Relaxed point defects in MgZnSnO4 (P4322)

Each is one defect in a periodic cell, named by the atoms that it adds and removes. Nearby atoms may have rearranged, and its site needn't be the most stable one. Unless it was free, the lattice is the bulk crystal's, which may come from another functional.

One Sn vacancy (Mg16O64Sn15Zn16, charge -3, atomic moments summing to 0.8 μB), loosely relaxed in r2SCAN:
111
Lattice="6.0982 6.0982 -8.6218 6.0982 -6.0982 -8.6218 -6.0982 6.0982 -8.6218" pbc="T T T"
O 6.189 4.565 -23.608
O 7.646 3.179 -21.626
O 4.559 3.228 -21.477
Sn 3.06 4.667 -21.549
Mg 6.084 4.663 -21.532
O 4.558 6.041 -21.484
O 5.985 4.544 -19.495
O 3.163 4.609 -19.484
Mg 4.686 6.084 -19.406
O 6.01 1.523 -19.298
O 9.288 1.538 -19.325
Sn 4.564 3.006 -19.28
O 3.191 7.644 -19.325
Zn 7.55 4.538 -18.331
Zn 1.516 4.553 -18.299
O 10.676 0.08 -17.336
Mg 0.161 1.431 -17.297
O 4.747 3.025 -17.298
O 4.571 6.194 -17.331
O 7.62 0.08 -17.154
Mg 5.935 1.427 -17.193
Sn 9.148 1.423 -17.246
O 7.672 2.905 -17.156
O 1.352 3.027 -17.192
O 1.525 6.194 -17.16
Mg 0.001 7.516 -17.235
Sn 3.047 7.513 -17.244
O 1.543 8.982 -17.16
Zn 4.581 4.552 -16.192
O 0.088 1.524 -15.191
O 9.006 1.538 -15.166
Sn 1.534 3.007 -15.21
O 0.064 7.635 -15.156
O 2.907 7.644 -15.163
Mg 7.513 0.001 -15.092
Mg 1.527 0.052 -15.135
O 6.192 1.527 -15.13
Sn 7.521 3.05 -15.102
Mg 1.412 6.084 -15.085
Sn 1.421 9.147 -15.078
O 2.919 -1.58 -14.978
O 6.173 -1.543 -14.997
O 9.009 -1.54 -15.021
O 0.113 4.544 -14.995
O 2.935 4.609 -15.006
O 6.19 4.579 -14.989
O 2.859 1.53 -14.946
Zn -1.471 1.522 -14.051
Zn 4.527 1.533 -14.059
Zn 4.569 7.619 -13.999
Zn -1.528 7.65 -13.941
O 7.628 -2.888 -13.026
O 1.514 -0.107 -12.972
O 7.637 -0.075 -13.021
O 1.539 3.228 -13.013
O 7.647 3.19 -13.019
Mg 0.013 4.663 -12.958
O 1.54 6.041 -13.007
Sn 3.04 -1.425 -12.911
Mg 6.096 -1.411 -12.933
O -1.549 3.179 -12.865
Sn 3.038 4.668 -12.942
Mg 6.1 4.687 -12.935
O -1.514 5.991 -12.894
O 4.549 -2.908 -12.849
O 4.564 -0.08 -12.842
O 4.568 3.211 -12.842
O 4.56 6.023 -12.846
Zn 7.626 1.521 -11.868
Zn 1.528 1.553 -11.927
Zn 1.471 7.621 -11.818
O 6.005 -1.519 -10.879
O -2.919 4.517 -10.89
O -0.089 4.564 -10.883
O 6.025 4.557 -10.87
O -2.858 7.627 -10.921
Sn 4.674 -3.049 -10.766
O 3.181 -1.547 -10.84
Mg 4.679 0 -10.782
Sn -1.421 3.05 -10.792
Sn 4.67 3.056 -10.783
O 3.187 4.559 -10.847
Mg 4.684 6.1 -10.776
O 6.005 -4.571 -10.738
O -0.065 1.537 -10.712
O 3.195 1.547 -10.697
O 6.023 1.538 -10.696
Mg -1.526 6.149 -10.729
Zn -4.541 4.578 -9.716
Zn 1.482 4.607 -9.711
O 4.523 -3.191 -8.712
O 4.568 0.072 -8.701
O -1.544 2.881 -8.71
O 4.555 2.907 -8.7
O -1.413 5.991 -8.743
Mg -0.001 1.417 -8.633
Sn 3.049 1.416 -8.623
O 1.53 0.071 -8.546
O 1.542 2.906 -8.547
O -4.678 5.998 -8.502
Zn 4.647 -1.559 -7.537
Zn -1.557 4.573 -7.529
Zn 4.617 4.608 -7.536
O 0.074 1.538 -6.55
Mg 1.418 -0.001 -6.465
O 2.902 1.546 -6.549
Sn 1.429 3.055 -6.463
O 2.916 -1.547 -6.406
O 1.533 -0.08 -4.405
Sn 3.058 -1.424 -4.335
Zn 1.572 1.532 -3.186

One interstitial O atom (Mg16O65Sn16Zn16, charge -2), loosely relaxed in r2SCAN:
113
Lattice="6.0982 6.0982 -8.6218 6.0982 -6.0982 -8.6218 -6.0982 6.0982 -8.6218" pbc="T T T"
O 6.185 4.518 -23.603
Zn 4.546 7.628 -22.641
O 7.647 3.163 -21.614
Mg 6.071 4.666 -21.556
O 4.51 3.191 -21.476
O 4.548 6.031 -21.485
O 5.971 4.589 -19.576
O 3.142 4.591 -19.498
Sn 4.625 3.083 -19.366
Mg 4.674 6.111 -19.414
O 6.017 1.584 -19.306
O 3.178 7.669 -19.337
Zn 1.512 4.513 -18.297
Zn 1.543 10.6 -18.341
Zn 7.489 4.523 -18.231
O 4.137 2.881 -17.416
O 4.575 0.072 -17.341
Sn 2.968 1.315 -17.308
Mg 6.093 1.609 -17.252
O 4.552 6.217 -17.349
Sn 3.036 7.513 -17.255
O 1.497 -0.029 -17.151
Mg 0.023 1.365 -17.243
O 1.451 2.837 -17.169
O 8.216 2.884 -17.22
O 1.529 6.146 -17.16
Mg -0.003 7.474 -17.237
O 7.62 0.086 -17.149
Sn 9.282 1.274 -17.144
O 1.532 8.972 -17.149
O 6.192 3.749 -16.97
Zn 4.671 4.589 -16.162
Sn 7.395 3.247 -15.323
O 2.875 1.48 -15.182
O 6.163 1.599 -15.182
O 0.078 7.611 -15.157
O 2.911 7.616 -15.165
Mg 1.414 -0.03 -15.06
Mg 7.479 0.092 -15.062
O 0.084 1.491 -15.142
O 9.003 1.502 -15.102
Sn 1.439 3.018 -15.109
Mg 1.424 6.068 -15.087
Sn 1.445 9.109 -15.059
O 2.906 -1.57 -14.985
O 6.159 -1.487 -14.995
O 9.001 -1.518 -15.014
O 0.086 4.538 -15.009
O 2.917 4.535 -15.015
O 6.14 4.769 -14.736
Zn 4.561 1.526 -14.045
Zn -1.53 7.617 -13.983
Zn 4.581 7.601 -13.978
O 7.655 3.205 -13.068
O 7.616 -2.875 -13.024
O 1.527 -0.096 -13.003
O 7.595 -0.071 -13.003
O 1.554 3.179 -13.018
O 1.547 6.02 -13
Sn 3.043 -1.445 -12.893
Mg 6.077 -1.418 -12.913
Sn 9.125 -1.403 -12.935
O -1.52 3.194 -12.855
Mg 0.015 4.668 -12.942
Sn 3.067 4.662 -12.947
O -1.512 5.997 -12.871
O 4.548 -2.918 -12.831
O 4.545 -0.069 -12.849
O 4.543 3.167 -12.834
Mg 6.149 4.691 -12.837
O 4.556 6.026 -12.802
Zn 1.519 1.513 -11.861
Zn 7.609 1.571 -11.92
Zn 1.568 7.608 -11.783
O -2.9 4.543 -10.868
O 3.192 4.526 -10.852
O -0.067 4.573 -10.867
O 3.178 -1.557 -10.836
O 6.006 -1.555 -10.846
Mg 4.67 -0.026 -10.764
Sn 4.655 3.018 -10.773
Sn -1.423 3.063 -10.777
O 6.022 4.523 -10.828
Mg -1.395 6.121 -10.797
Mg 4.693 6.072 -10.772
O -2.919 7.567 -10.783
O 6.03 -4.594 -10.705
Sn 4.649 -3.079 -10.731
O -0.076 1.549 -10.699
O 3.183 1.522 -10.682
O 6.022 1.52 -10.696
O 3.256 7.553 -10.681
Zn 1.514 4.61 -9.686
O 4.734 -3.264 -8.678
O 4.563 0.052 -8.692
O -1.561 2.926 -8.703
O 4.561 2.864 -8.69
O 4.655 6.046 -8.691
Mg -0.01 1.431 -8.613
Sn 3.045 1.406 -8.595
O 1.52 0.13 -8.5
O 1.548 2.932 -8.545
Zn 4.566 -1.598 -7.568
Zn 4.59 4.483 -7.496
Zn -1.52 4.599 -7.548
O 0.057 1.607 -6.537
O 2.901 1.594 -6.521
Sn 1.417 3.106 -6.482
O 2.905 -1.475 -6.415
Mg 1.393 0.083 -6.388
Sn 3.05 -1.447 -4.349
O 1.585 -0.044 -4.332
Zn 1.52 1.559 -3.238

One interstitial O atom (Mg16O65Sn16Zn16, charge -1, atomic moments summing to 0.9 μB), loosely relaxed in r2SCAN:
113
Lattice="6.0982 6.0982 -8.6218 6.0982 -6.0982 -8.6218 -6.0982 6.0982 -8.6218" pbc="T T T"
O 6.168 4.529 -23.618
Zn 4.551 7.63 -22.63
O 7.636 3.165 -21.62
Mg 6.079 4.671 -21.56
O 4.53 3.186 -21.467
O 4.55 6.027 -21.485
O 3.172 4.566 -19.485
O 5.991 4.583 -19.543
Sn 4.657 3.06 -19.371
Mg 4.674 6.104 -19.412
O 3.178 1.511 -19.341
O 5.994 1.529 -19.298
O 9.31 1.53 -19.296
O 3.182 7.642 -19.319
Zn 1.517 4.528 -18.309
Zn 7.559 4.595 -18.307
Zn 1.507 10.611 -18.317
Mg 0.026 1.353 -17.26
Sn 2.975 1.375 -17.264
O 4.263 2.931 -17.348
O 4.569 6.162 -17.332
O 7.637 0.174 -17.165
Mg 6.01 1.38 -17.208
Sn 9.253 1.421 -17.198
O 1.489 2.853 -17.174
O 1.523 6.142 -17.161
Sn 3.042 7.487 -17.244
O 1.531 8.962 -17.152
O 1.507 0 -17.15
O 6.472 3.319 -17.104
O 8.547 3.309 -17.078
Zn 4.672 4.534 -16.186
O 0.064 1.493 -15.151
O 2.872 1.506 -15.169
Sn 7.486 3.154 -15.204
O 0.061 7.608 -15.164
O 2.899 7.612 -15.163
Mg 1.403 -0.024 -15.066
Mg 7.513 0.059 -15.059
O 8.98 1.549 -15.138
O 6.175 1.553 -15.135
Sn 1.397 3.028 -15.105
Mg 1.396 6.065 -15.089
Sn 1.42 9.11 -15.072
O 2.889 -1.573 -14.996
O 6.169 -1.496 -15.02
O 8.993 -1.515 -15.012
O 0.045 4.541 -15.01
O 2.887 4.529 -15.008
O 6.141 4.667 -14.88
Zn 4.557 1.526 -14.018
Zn -1.536 7.61 -13.99
Zn 4.574 7.611 -13.993
O 7.626 -2.884 -13.022
O 1.525 -0.093 -13.008
O 7.622 -0.072 -13.004
O 1.525 3.185 -13.014
O 7.632 3.202 -13.041
O 1.52 6.016 -13.003
O 4.56 -2.911 -12.852
Sn 3.043 -1.441 -12.918
Mg 6.087 -1.402 -12.934
Sn 9.136 -1.419 -12.927
O 4.549 -0.073 -12.86
Mg -0.018 4.675 -12.934
Sn 3.039 4.662 -12.941
Mg 6.1 4.687 -12.897
O -1.548 3.191 -12.836
O 4.533 3.183 -12.842
O -1.539 6.018 -12.832
O 4.539 6.023 -12.832
Zn 1.512 1.516 -11.866
Zn 7.61 1.554 -11.893
Zn 1.522 7.602 -11.81
O 3.207 -1.543 -10.872
O 6.03 -1.531 -10.871
Sn 4.692 -3.056 -10.761
Mg 4.672 -0.011 -10.777
Sn -1.432 3.047 -10.765
Sn 4.65 3.033 -10.773
O -2.918 4.539 -10.834
O 3.177 4.549 -10.85
O 6.007 4.54 -10.844
O -0.086 4.571 -10.839
Mg -1.437 6.099 -10.783
Mg 4.67 6.087 -10.786
O 6.025 -4.6 -10.728
O -0.079 1.538 -10.692
O 3.175 1.534 -10.691
O 6.015 1.529 -10.699
Zn 1.518 4.627 -9.685
O 4.795 -3.258 -8.711
O 4.543 0.054 -8.7
O -1.559 2.894 -8.688
O 4.549 2.884 -8.693
O -1.578 6.147 -8.698
O 4.588 6.114 -8.702
Mg -0.012 1.424 -8.611
Sn 3.036 1.416 -8.607
Mg 6.084 1.378 -8.621
O 1.507 0.116 -8.511
O 1.542 2.942 -8.547
Zn 4.495 -1.597 -7.575
Zn 4.57 4.536 -7.524
Zn -1.547 4.557 -7.528
O 0.063 1.578 -6.539
O 2.896 1.582 -6.532
Sn 1.418 3.085 -6.477
Mg 1.403 0.052 -6.407
O 2.9 -1.446 -6.317
Sn 3.027 -1.427 -4.289
O 1.528 -0.055 -4.341
Zn 1.523 1.548 -3.238

One interstitial Mg atom (Mg17O64Sn16Zn16, charge +2), loosely relaxed in r2SCAN:
113
Lattice="6.0982 6.0982 -8.6218 6.0982 -6.0982 -8.6218 -6.0982 6.0982 -8.6218" pbc="T T T"
O 6.179 4.545 -23.628
Zn 4.588 7.594 -22.637
O 7.677 3.201 -21.618
Sn 3.07 4.661 -21.573
Mg 6.125 4.663 -21.556
O 4.6 3.184 -21.5
O 4.6 5.994 -21.466
Sn 4.64 2.945 -19.465
O 3.232 4.521 -19.495
O 9.317 1.556 -19.35
Mg 4.661 6.08 -19.432
O 3.171 1.481 -19.332
O 3.208 7.574 -19.302
O 6.009 4.522 -19.249
Zn 1.577 4.553 -18.304
Zn 1.517 10.669 -18.307
O 4.602 2.839 -17.393
Mg 6.087 1.349 -17.268
Sn 9.154 1.417 -17.276
O 1.542 0.059 -17.158
O 7.641 0.077 -17.179
Mg 0.009 1.38 -17.246
Sn 3.057 1.415 -17.236
O 1.546 2.884 -17.165
O 7.57 2.976 -17.172
O 4.604 6.119 -17.159
Mg -0.006 7.485 -17.229
Sn 3.027 7.52 -17.248
O 1.538 8.985 -17.151
Mg 5.751 4.431 -17.14
O 1.549 6.151 -17.141
O 0.067 1.502 -15.178
O 2.899 1.536 -15.162
O 6.187 1.525 -15.184
O 9.016 1.524 -15.201
Zn 4.428 5.539 -15.23
O 0.078 7.615 -15.159
O 2.938 7.59 -15.157
Mg 1.411 -0.019 -15.096
Mg 7.524 -0.027 -15.109
Sn 1.403 3.019 -15.089
Sn 7.56 2.996 -15.057
O 6.173 4.567 -15.136
Mg 1.356 6.069 -15.056
Sn 1.422 9.13 -15.077
O 6.185 -1.565 -15.023
O 9.014 -1.566 -15.022
O 0.044 4.527 -14.993
O 2.805 4.564 -14.914
Zn 4.574 1.547 -14.03
Zn -1.522 7.583 -14.017
O 4.53 5.96 -13.078
O 7.669 -2.925 -13.019
Sn 3.097 -1.4 -12.98
O 1.543 -0.1 -12.995
O 7.669 -0.074 -13.036
O 1.486 3.141 -12.99
O 7.609 3.173 -13.006
O 1.489 6 -12.972
O 4.608 -2.861 -12.85
Mg 6.138 -1.398 -12.939
O 4.605 -0.054 -12.875
Sn -3.062 4.647 -12.911
Mg 6.099 4.634 -12.914
Mg -0.042 4.651 -12.929
O -1.574 3.153 -12.847
O 4.53 3.197 -12.839
Sn 2.952 4.61 -12.845
O -1.559 6.001 -12.847
Zn 1.528 7.612 -11.865
Zn 1.509 1.491 -11.838
Zn 7.625 1.49 -11.847
O 3.309 -1.529 -10.915
O 6.085 -1.538 -10.861
O 6.014 4.563 -10.868
Sn 4.746 -3.053 -10.78
Mg 4.74 -0.002 -10.796
Sn -1.427 3.013 -10.779
Sn 4.688 3.03 -10.762
O -2.915 4.502 -10.846
O -0.078 4.52 -10.847
O 3.206 4.562 -10.82
Mg -1.424 6.045 -10.768
Mg 4.685 6.083 -10.768
O 6.028 -4.606 -10.722
O -0.092 1.483 -10.669
O 3.195 1.523 -10.7
O 6.046 1.527 -10.681
O -0.07 7.578 -10.728
Zn 1.789 -1.525 -9.828
Zn 1.51 4.559 -9.681
O 4.54 -3.199 -8.716
O 4.547 0.039 -8.709
O -1.55 2.861 -8.696
O 4.551 2.876 -8.695
O -1.543 6.138 -8.707
O 4.564 6.161 -8.715
O 1.486 -0.006 -8.56
Sn 3.043 1.392 -8.636
Mg 0.01 1.458 -8.621
O 1.543 2.868 -8.543
Zn -1.517 4.555 -7.559
Zn 4.588 4.565 -7.556
Zn 4.57 -1.55 -7.534
O 2.902 1.505 -6.561
O 0.074 1.493 -6.536
Sn 1.442 3.03 -6.463
O 2.891 -1.577 -6.374
Mg 1.479 -0.009 -6.442
O -3.183 4.523 -6.405
Zn -1.506 1.687 -5.345
O 1.51 -0.114 -4.401
Zn 1.528 1.493 -3.251

One interstitial Zn atom (Mg16O64Sn16Zn17, charge +2), relaxed in r2SCAN:
113
Lattice="6.0982 6.0982 -8.6218 6.0982 -6.0982 -8.6218 -6.0982 6.0982 -8.6218" pbc="T T T"
O 6.176 4.549 -23.623
Zn 4.59 7.591 -22.635
O 7.664 3.201 -21.612
Sn 3.061 4.665 -21.567
Mg 6.114 4.667 -21.567
O 4.594 3.187 -21.505
O 4.594 5.994 -21.457
Sn 4.637 2.935 -19.48
O 3.229 4.515 -19.489
Mg 4.659 6.082 -19.422
O 9.323 1.54 -19.348
O 3.203 7.583 -19.308
O 5.997 4.515 -19.244
Zn 1.568 4.555 -18.305
Zn 1.516 10.667 -18.314
O 4.596 2.802 -17.405
Mg 6.098 1.338 -17.27
Sn 9.163 1.396 -17.269
Sn 3.016 7.542 -17.256
O 1.532 0.048 -17.155
O 7.646 0.059 -17.174
Mg 0.009 1.382 -17.246
Sn 3.045 1.39 -17.24
O 1.554 2.879 -17.167
O 7.622 2.92 -17.176
O 4.596 6.157 -17.168
Mg -0.002 7.491 -17.231
Zn 5.635 4.416 -17.133
O 1.553 6.157 -17.145
O 1.533 8.995 -17.149
O 0.07 1.503 -15.177
O 2.901 1.532 -15.165
O 6.185 1.526 -15.185
O 9.023 1.509 -15.19
O 6.186 4.57 -15.166
Zn 4.435 5.555 -15.232
O 0.082 7.617 -15.16
O 2.939 7.599 -15.16
Mg 1.411 -0.019 -15.09
Mg 7.522 -0.027 -15.104
Sn 1.408 3.021 -15.091
Sn 7.568 2.99 -15.076
Mg 1.362 6.072 -15.061
Sn 1.42 9.135 -15.071
O 2.912 -1.574 -15.01
O 6.18 -1.563 -15.012
O 9.013 -1.562 -15.015
O 0.051 4.529 -14.999
O 2.816 4.568 -14.924
Zn 4.575 1.539 -14.026
Zn -1.52 7.584 -14.021
O 4.54 5.961 -13.09
O 7.663 -2.923 -13.014
Sn 3.078 -1.399 -12.954
O 1.53 -0.097 -12.992
O 7.659 -0.073 -13.03
O 1.493 3.142 -12.994
O 7.608 3.177 -13.024
O 1.495 6.004 -12.977
Mg 6.128 -1.396 -12.932
O 4.591 -0.056 -12.862
O -1.571 3.156 -12.853
Sn 2.956 4.613 -12.853
Mg 6.106 4.635 -12.914
Mg -0.036 4.654 -12.935
O -1.556 6.001 -12.852
O 4.594 -2.857 -12.836
O 4.537 3.201 -12.847
Zn 7.622 1.499 -11.856
Zn 1.534 7.611 -11.858
Zn 1.513 1.493 -11.835
O 3.28 -1.535 -10.888
O 6.072 -1.537 -10.854
O -2.918 4.502 -10.855
O -0.076 4.52 -10.855
O 6.018 4.566 -10.877
Sn 4.732 -3.053 -10.767
Mg 4.73 -0.001 -10.786
Sn -1.426 3.015 -10.784
Sn 4.694 3.032 -10.768
O 3.211 4.564 -10.829
Mg -1.424 6.039 -10.772
Mg 4.69 6.084 -10.769
O 6.028 -4.602 -10.723
O -0.091 1.486 -10.672
O 3.201 1.536 -10.701
O 6.048 1.53 -10.683
O -2.93 7.571 -10.714
O -0.072 7.571 -10.732
Zn 1.759 -1.527 -9.753
Zn 1.512 4.556 -9.688
O 4.551 -3.21 -8.707
O 4.558 0.05 -8.705
O -1.552 2.87 -8.699
O 4.562 2.887 -8.698
O -1.543 6.129 -8.709
O 4.574 6.15 -8.715
O 1.522 0.039 -8.556
Sn 3.06 1.414 -8.632
Mg 0.021 1.463 -8.626
O 1.548 2.882 -8.54
Zn 4.578 -1.547 -7.544
Zn -1.521 4.553 -7.547
Zn 4.588 4.563 -7.549
O 2.908 1.52 -6.555
Mg 1.49 -0.005 -6.461
O 0.073 1.497 -6.536
Sn 1.442 3.035 -6.461
O 2.896 -1.58 -6.387
Zn -1.504 1.699 -5.343
O 1.512 -0.114 -4.417
Sn 3.038 -1.451 -4.301
Zn 1.522 1.49 -3.259

One interstitial Sn atom (Mg16O64Sn17Zn16, charge +4), loosely relaxed in r2SCAN:
113
Lattice="6.0982 6.0982 -8.6218 6.0982 -6.0982 -8.6218 -6.0982 6.0982 -8.6218" pbc="T T T"
O 7.677 3.163 -21.643
Sn 3.141 4.647 -21.635
O 4.629 3.209 -21.469
Mg 6.143 4.686 -21.546
O 4.606 6.031 -21.508
O 3.296 4.575 -19.564
O 6.07 4.546 -19.477
Sn 4.701 3.053 -19.379
Mg 4.742 6.075 -19.421
O 3.205 1.545 -19.337
O 6.004 1.504 -19.328
O 9.258 1.481 -19.303
O 3.135 7.587 -19.303
Zn 1.687 5.524 -19.245
Zn 1.516 10.664 -18.305
O 4.561 0.06 -17.325
O 10.654 0.069 -17.318
Sn 3.053 1.407 -17.272
O 4.527 2.886 -17.315
O 1.411 6.057 -17.301
O 4.527 6.141 -17.326
O 1.541 0.071 -17.172
O 7.634 0.061 -17.165
Mg 6.097 1.381 -17.246
Sn 9.143 1.407 -17.221
O 7.67 2.885 -17.176
Sn 3.078 7.527 -17.225
O 1.553 8.95 -17.167
O 1.411 2.937 -17.069
Zn 4.534 4.542 -16.16
O 2.939 1.48 -15.188
O 6.193 1.499 -15.165
O 8.991 1.541 -15.154
O 0.098 4.572 -15.189
O 0.089 7.561 -15.179
O 2.898 7.576 -15.18
Mg 1.413 -0.056 -15.112
Mg 7.519 -0.018 -15.133
O 0.082 1.509 -15.147
Sn 7.493 3.047 -15.111
Sn 1.433 9.115 -15.083
O 6.198 -1.537 -15.027
O 9.003 -1.545 -15.041
Sn 1.505 2.917 -14.964
O 2.862 4.509 -14.969
O 6.127 4.543 -15.012
Mg 1.506 6.107 -14.99
O 0.074 10.611 -15.023
Zn -1.53 1.537 -14.013
Zn 4.61 1.502 -14.023
Zn 4.604 7.567 -14.035
Zn -1.478 7.775 -13.967
O -1.545 5.952 -13.104
O 7.677 -2.899 -13.028
Mg 6.096 -1.461 -13.026
Sn 3.063 -1.435 -12.976
O 1.565 -0.078 -13.037
O 1.498 3.181 -12.954
O 7.568 3.205 -13.022
O 1.498 5.982 -12.99
O 4.602 -2.917 -12.914
O 4.603 -0.116 -12.878
O 4.521 3.159 -12.851
Sn 3.041 4.66 -12.885
Mg 6.051 4.683 -12.943
O 7.641 -0.148 -12.753
O -1.58 3.201 -12.839
Mg 0.002 4.635 -12.846
O 4.535 6.021 -12.831
Zn 7.581 1.674 -11.894
Zn 1.495 1.468 -11.833
Zn 1.49 7.602 -11.847
Sn 4.593 -3.181 -10.904
O 3.236 -1.589 -10.894
Mg 4.594 0.009 -10.88
Sn -1.423 3.031 -10.771
Sn 4.664 3.024 -10.791
O 3.188 4.511 -10.827
O 6.025 4.515 -10.844
O -2.902 4.553 -10.825
O -0.099 4.564 -10.843
Mg 4.684 6.041 -10.755
O 6.015 -4.589 -10.721
O 5.995 -1.527 -10.669
O -0.083 1.52 -10.681
O 3.202 1.478 -10.685
O 6.006 1.466 -10.687
Mg -1.421 6.085 -10.74
Zn 1.563 -1.555 -9.706
Zn 1.508 4.573 -9.684
O 4.683 -3.165 -8.797
O -1.54 2.884 -8.704
O 4.544 2.85 -8.704
Mg 6.097 -4.772 -8.623
Sn 6.093 -1.66 -8.617
O 4.685 -0.039 -8.561
Mg -0.001 1.374 -8.623
Sn 3.016 1.429 -8.64
Mg 6.099 1.517 -8.623
O 1.569 0.043 -8.539
O 1.539 2.884 -8.54
Zn -1.511 4.573 -7.561
Zn 4.583 4.564 -7.564
Zn 4.406 -0.552 -6.615
O 0.085 1.519 -6.564
O 2.968 1.485 -6.562
Sn 1.426 3.029 -6.472
Mg 1.355 -0.026 -6.445
O -3.192 4.509 -6.414
O 2.804 -1.526 -6.3
O 1.49 -0.07 -4.36
Sn 2.954 -1.453 -4.228
Zn 1.528 1.534 -3.233

One interstitial Sn atom (Mg16O64Sn17Zn16, charge +2), loosely relaxed in r2SCAN:
113
Lattice="6.0982 6.0982 -8.6218 6.0982 -6.0982 -8.6218 -6.0982 6.0982 -8.6218" pbc="T T T"
O 6.156 4.572 -23.634
O 7.636 3.213 -21.628
Mg 6.099 4.708 -21.582
O 4.545 3.213 -21.512
O 4.563 6.034 -21.47
Sn 4.653 3.013 -19.479
O 3.182 4.571 -19.467
O 6.001 4.568 -19.518
Mg 4.669 6.157 -19.461
O 3.202 1.529 -19.322
O 6.05 1.572 -19.269
O 9.292 1.55 -19.316
O 3.215 7.682 -19.307
Zn 1.37 4.589 -18.529
O 4.402 2.947 -17.369
O 4.591 0.113 -17.289
O 10.686 0.08 -17.326
O 4.466 6.226 -17.337
O 1.5 0.095 -17.169
Sn 3.022 1.389 -17.245
Mg 6.144 1.398 -17.214
Sn 9.186 1.419 -17.232
O 1.641 6.093 -17.173
Sn 3.021 7.665 -17.248
O 1.489 9.016 -17.166
O 7.66 0.084 -17.149
O 7.718 2.925 -17.097
O 1.611 3.033 -17.139
Zn 3.189 4.611 -16.861
Sn 5.856 4.668 -16.731
O 0.06 1.536 -15.183
O 2.884 1.556 -15.169
O 6.225 1.594 -15.155
O 0.076 7.619 -15.182
O 2.888 7.663 -15.18
O 2.879 -1.533 -15.059
Mg 1.392 0.001 -15.1
Mg 7.523 -0.004 -15.096
O 9.074 1.496 -15.133
Sn 1.394 9.158 -15.072
O 6.182 -1.523 -15.022
O 9.003 -1.534 -15.022
Sn 1.382 3.032 -15.002
O 0.07 4.574 -14.965
O 2.826 4.562 -14.971
Mg 1.395 6.12 -15.014
Sn 7.69 2.989 -14.931
O 6.397 4.589 -14.786
Zn -1.485 1.543 -13.964
Zn 4.583 1.577 -14.029
Zn -1.503 7.615 -14.003
Zn 4.581 7.609 -14.023
O 7.642 -2.879 -13.004
Sn 3.058 -1.401 -13.004
Mg 6.076 -1.387 -12.983
Sn 9.143 -1.4 -12.961
O 1.531 -0.058 -13.024
O 7.63 -0.056 -13.012
O 1.564 3.207 -12.956
O 1.569 6.041 -12.98
O 4.542 -2.9 -12.903
O 4.555 -0.042 -12.903
O 7.736 3.194 -12.893
Sn -2.978 4.706 -12.852
Mg 0.041 4.712 -12.885
Sn 3.089 4.685 -12.912
O -1.487 3.212 -12.821
O 4.59 3.213 -12.837
Mg 6.159 4.71 -12.825
O 4.598 6.039 -12.834
O -1.475 6.062 -12.797
Zn 1.55 1.525 -11.843
Zn 7.633 1.508 -11.813
Zn 1.538 7.636 -11.847
O 5.943 -1.512 -10.956
O 3.225 -1.526 -10.927
Sn 4.655 -3.069 -10.831
Mg 4.652 0.026 -10.82
Sn 4.693 3.049 -10.763
Sn -1.372 3.078 -10.764
O -2.852 4.574 -10.787
O -0.03 4.587 -10.818
O 3.23 4.562 -10.838
O 6.034 4.569 -10.817
Mg 4.702 6.102 -10.759
O 6.04 -4.535 -10.687
O -0.055 1.537 -10.664
O 3.201 1.544 -10.683
O 6.033 1.513 -10.673
Mg -1.366 6.106 -10.729
Zn 1.652 -1.583 -9.888
Zn -4.566 4.594 -9.702
Zn 1.581 4.589 -9.688
O 4.573 -3.173 -8.732
O 4.563 0.053 -8.715
O -1.516 2.945 -8.681
O 4.569 2.893 -8.69
Mg 6.087 -4.65 -8.625
Sn 3.074 1.431 -8.607
Mg 6.088 1.384 -8.614
Mg 0.031 1.553 -8.615
O 1.526 0.06 -8.518
O 1.572 2.914 -8.531
Zn 4.574 4.576 -7.562
Zn 4.609 -1.529 -7.537
Zn -1.518 4.609 -7.53
O 0.114 1.513 -6.546
O 2.936 1.565 -6.529
Sn 1.436 3.066 -6.456
O 2.997 -1.542 -6.31
Mg 1.574 0.077 -6.296
O 1.608 -0.051 -4.291
Zn 1.539 1.565 -3.209
